Relaxed structures: Fm-3m Li2S(111) on P-3m1 Ac2O3(0001)

1 cell of Li2S(111) on 1 of Ac2O3(0001), with [01-1] along [11-20]; the film is strained by +2.1% and +2.1% in the plane and −0.7% along its normal. The learned potential PET-MAD placed the film on the substrate, for up to three pairs of terminations. DFT then relaxed up to 6 Å on each side of the interface, with the rest of the substrate held and the rest of the film rigid, and the same atoms of each slab alone.

The interface (6 Ac, 12 Li, 9 O and 6 S atoms), relaxed in r2SCAN+rVV10:
33
Lattice="4.0848 0 0 -2.0424 3.5375 0 0 0 50.4" pbc="T T F"
O -0.008 2.362 7.328
Ac 2.034 1.182 7.83
O 4.076 0.004 9.4
Ac -0.004 2.357 10.829
O 2.044 1.18 11.536
O 0 2.358 13.307
Ac 2.042 1.179 14.001
O 0 0 15.531
Ac 0 2.358 17.061
O 2.042 1.179 17.755
O 0 2.358 19.575
Ac 2.043 1.179 20.269
O -2.041 3.536 21.78
Ac 0.003 2.357 23.311
O 2.044 1.178 23.914
Li 2.045 1.177 25.769
S 0.003 2.357 26.532
Li -2.039 3.535 27.343
Li 0.005 2.356 28.985
S -2.037 3.535 29.788
Li 2.049 1.177 30.598
Li -2.036 3.535 32.23
S 2.049 1.177 33.037
Li 0.006 2.356 33.844
Li 2.049 1.177 35.475
S 0.006 2.356 36.283
Li -2.036 3.535 37.09
Li 0.006 2.356 38.721
S -2.036 3.536 39.511
Li 2.049 1.177 40.325
Li 0.005 0.002 41.941
S 2.049 1.18 42.77
Li 0.006 2.36 43.393

The strained slab of Fm-3m Li2S(111) alone (12 Li and 6 S atoms), relaxed in r2SCAN+rVV10:
18
Lattice="4.0848 0 0 -2.0424 3.5375 0 0 0 30.72" pbc="T T F"
Li 2.068 1.168 6.627
S 0.025 2.347 7.25
Li -2.018 3.526 8.079
Li 0.023 2.345 9.695
S -2.02 3.524 10.509
Li 2.063 1.166 11.299
Li -2.022 3.524 12.93
S 2.063 1.166 13.737
Li 0.021 2.345 14.544
Li 2.063 1.166 16.176
S 0.021 2.345 16.983
Li -2.022 3.524 17.791
Li 0.021 2.345 19.422
S -2.021 3.525 20.212
Li 2.064 1.166 21.025
Li -2.022 3.529 22.641
S 2.063 1.169 23.47
Li 0.02 2.349 24.093
